Relaxed surfaces of Au5Mg4Hg2 (I4/mmm)

Miller indices refer to the conventional cell with roughly a = 3.3 Å, c = 37.3 Å. A slab's termination, or an adsorbate's site, needn't be the most stable one. Unless it was free, the lattice is the bulk crystal's, which may come from another functional.

A (001) slab (5 Au, 2 Hg and 4 Mg atoms), relaxed in RPBE:
11
Lattice="3.3546 0 0 0 3.3546 0 0 0 31.5676" pbc="T T F"
Hg 0 0 6.989
Au 1.677 1.677 9.226
Mg 0 0 10.784
Au 1.677 1.677 12.496
Mg 0 0 14.117
Au 1.677 1.677 15.784
Mg 0 0 17.45
Au 1.677 1.677 19.072
Mg 0 0 20.784
Au 1.677 1.677 22.342
Hg 0 0 24.578

A (001) slab with Cl added as an adsorbate (20 Au, 1 Cl, 8 Hg and 16 Mg atoms), relaxed in RPBE with the first 36 atoms held:
45
Lattice="6.7093 0 0 0 6.7093 0 0 0 31.5676" pbc="T T F"
Hg 0 0 5.739
Hg 3.355 0 5.739
Hg 0 3.355 5.739
Hg 3.355 3.355 5.739
Au 1.677 1.677 7.976
Au 5.032 1.677 7.976
Au 1.677 5.032 7.976
Au 5.032 5.032 7.976
Mg 0 0 9.534
Mg 3.355 0 9.534
Mg 0 3.355 9.534
Mg 3.355 3.355 9.534
Au 1.677 1.677 11.246
Au 5.032 1.677 11.246
Au 1.677 5.032 11.246
Au 5.032 5.032 11.246
Mg 0 0 12.867
Mg 3.355 0 12.867
Mg 0 3.355 12.867
Mg 3.355 3.355 12.867
Au 1.677 1.677 14.534
Au 5.032 1.677 14.534
Au 1.677 5.032 14.534
Au 5.032 5.032 14.534
Mg 0 0 16.2
Mg 3.355 0 16.2
Mg 0 3.355 16.2
Mg 3.355 3.355 16.2
Au 1.677 1.677 17.822
Au 5.032 1.677 17.822
Au 1.677 5.032 17.822
Au 5.032 5.032 17.822
Mg 0 0 19.534
Mg 3.355 0 19.534
Mg 0 3.355 19.534
Mg 3.355 3.355 19.534
Au 1.674 1.677 21.089
Au 5.035 1.677 21.089
Au 1.658 5.032 21.081
Au 5.051 5.032 21.081
Hg 0 0.08 23.089
Hg 0 3.275 23.089
Hg 3.355 3.363 23.291
Hg 3.355 6.701 23.291
Cl 0 5.032 25.187

A (001) slab with Cl added as an adsorbate (20 Au, 1 Cl, 8 Hg and 16 Mg atoms), relaxed in RPBE with the first 36 atoms held:
45
Lattice="6.7093 0 0 0 6.7093 0 0 0 31.5676" pbc="T T F"
Hg 0 0 5.739
Hg 3.355 0 5.739
Hg 0 3.355 5.739
Hg 3.355 3.355 5.739
Au 1.677 1.677 7.976
Au 5.032 1.677 7.976
Au 1.677 5.032 7.976
Au 5.032 5.032 7.976
Mg 0 0 9.534
Mg 3.355 0 9.534
Mg 0 3.355 9.534
Mg 3.355 3.355 9.534
Au 1.677 1.677 11.246
Au 5.032 1.677 11.246
Au 1.677 5.032 11.246
Au 5.032 5.032 11.246
Mg 0 0 12.867
Mg 3.355 0 12.867
Mg 0 3.355 12.867
Mg 3.355 3.355 12.867
Au 1.677 1.677 14.534
Au 5.032 1.677 14.534
Au 1.677 5.032 14.534
Au 5.032 5.032 14.534
Mg 0 0 16.2
Mg 3.355 0 16.2
Mg 0 3.355 16.2
Mg 3.355 3.355 16.2
Au 1.677 1.677 17.822
Au 5.032 1.677 17.822
Au 1.677 5.032 17.822
Au 5.032 5.032 17.822
Mg 0 0 19.534
Mg 3.355 0 19.534
Mg 0 3.355 19.534
Mg 3.355 3.355 19.534
Au 1.677 1.677 21.067
Au 5.032 1.677 21.115
Au 1.677 5.032 21.115
Au 5.032 5.032 21.073
Hg 3.38 3.38 23.2
Hg 6.684 3.38 23.2
Hg 3.38 6.684 23.2
Hg 6.684 6.684 23.2
Cl 1.677 1.677 25.106

A (001) slab (20 Au, 8 Hg and 16 Mg atoms), relaxed in RPBE with the first 36 atoms held:
44
Lattice="6.7093 0 0 0 6.7093 0 0 0 31.5676" pbc="T T F"
Hg 0 0 5.739
Hg 3.355 0 5.739
Hg 0 3.355 5.739
Hg 3.355 3.355 5.739
Au 1.677 1.677 7.976
Au 5.032 1.677 7.976
Au 1.677 5.032 7.976
Au 5.032 5.032 7.976
Mg 0 0 9.534
Mg 3.355 0 9.534
Mg 0 3.355 9.534
Mg 3.355 3.355 9.534
Au 1.677 1.677 11.246
Au 5.032 1.677 11.246
Au 1.677 5.032 11.246
Au 5.032 5.032 11.246
Mg 0 0 12.867
Mg 3.355 0 12.867
Mg 0 3.355 12.867
Mg 3.355 3.355 12.867
Au 1.677 1.677 14.534
Au 5.032 1.677 14.534
Au 1.677 5.032 14.534
Au 5.032 5.032 14.534
Mg 0 0 16.2
Mg 3.355 0 16.2
Mg 0 3.355 16.2
Mg 3.355 3.355 16.2
Au 1.677 1.677 17.822
Au 5.032 1.677 17.822
Au 1.677 5.032 17.822
Au 5.032 5.032 17.822
Mg 0 0 19.534
Mg 3.355 0 19.534
Mg 0 3.355 19.534
Mg 3.355 3.355 19.534
Au 1.743 1.677 21.079
Au 4.966 1.677 21.079
Au 1.745 5.032 21.079
Au 4.964 5.032 21.079
Hg 0 0 23.091
Hg 0 3.355 23.091
Hg 3.355 0 26.291
Hg 3.355 3.354 26.291
